Relaxed structures from a DFT study of the reaction Mg (adatom) + In (top layer) → Mg (top layer) + In (adatom) (an adatom's exchange into the top layer) on clean InN(11-20)

They can include metastable forms and reference structures, such as a clean host or a free molecule. Learned potentials proposed many of the starting structures, and made any amorphous part.

A slab (H16In40MgN40), relaxed in r2SCAN+rVV10 with the first 32 atoms held:
97
Lattice="12.2549 0 0 0 11.4112 0 0 0 22.5" pbc="T T F"
H 4.277 2.294 6
H 10.405 2.294 6
H 1.85 5.147 6
H 7.978 5.147 6
H 4.277 8 6
H 10.405 8 6
H 1.85 10.852 6
H 7.978 10.852 6
H 1.5 2.487 6.607
H 7.627 2.487 6.607
H 4.628 5.34 6.607
H 10.755 5.34 6.607
H 1.5 8.193 6.607
H 7.627 8.193 6.607
H 4.628 11.046 6.607
H 10.755 11.046 6.607
In 1.021 0 7.436
In 7.149 0 7.436
N 1.021 2.165 7.436
N 7.149 2.165 7.436
In 5.106 2.853 7.436
In 11.234 2.853 7.436
N 5.106 5.018 7.436
N 11.234 5.018 7.436
In 1.021 5.706 7.436
In 7.149 5.706 7.436
N 1.021 7.87 7.436
N 7.149 7.87 7.436
In 5.106 8.558 7.436
In 11.234 8.558 7.436
N 5.106 10.723 7.436
N 11.234 10.723 7.436
In 4.062 0.035 9.199
In 10.184 0.035 9.196
N 4.115 2.2 9.232
N 10.236 2.199 9.226
In 2.074 2.887 9.19
In 8.199 2.89 9.194
N 2.021 5.051 9.221
N 8.141 5.053 9.231
In 4.059 5.75 9.193
In 10.182 5.747 9.194
N 4.119 7.912 9.244
N 10.246 7.908 9.234
In 2.073 8.601 9.188
In 8.203 8.594 9.198
N 2.019 10.76 9.232
N 8.142 10.757 9.228
In 0.984 5.739 10.948
In 7.147 0.041 10.983
In 0.994 0.051 10.974
N 1.041 2.218 10.958
N 7.174 2.211 10.966
In 5.131 2.902 10.974
In 11.239 2.885 10.979
N 5.083 5.072 10.966
N 11.198 5.054 10.97
In 7.133 5.76 10.977
N 1.03 7.907 10.954
N 7.192 7.925 10.987
In 5.146 8.609 10.994
In 11.227 8.607 11.01
N 5.093 10.774 10.969
N 11.207 10.775 10.962
N 2.037 5.059 12.73
In 2.049 8.625 12.704
In 4.074 0.046 12.781
N 4.091 2.209 12.755
N 10.209 2.177 12.758
In 2.06 2.886 12.772
In 8.191 2.889 12.781
N 8.152 5.048 12.761
In 4.065 5.76 12.772
In 10.172 5.775 12.774
N 4.086 7.926 12.786
N 10.285 7.912 12.812
In 8.253 8.592 12.807
N 2.044 10.772 12.759
N 8.174 10.755 12.767
In 10.225 11.407 12.832
In 0.789 0.176 14.321
In 6.982 0.19 14.324
In 5.276 3.04 14.331
In 11.398 3.012 14.316
In 0.798 5.821 14.265
In 6.957 5.876 14.328
Mg 11.408 8.693 14.329
In 5.322 8.741 14.378
N 1.06 2.223 14.534
N 11.161 5.058 14.549
N 7.211 7.908 14.546
N 11.243 10.649 14.515
N 5.076 10.79 14.546
N 7.181 2.233 14.551
N 5.035 5.085 14.558
N 1.065 7.897 14.554
In 2.659 8.213 15.927
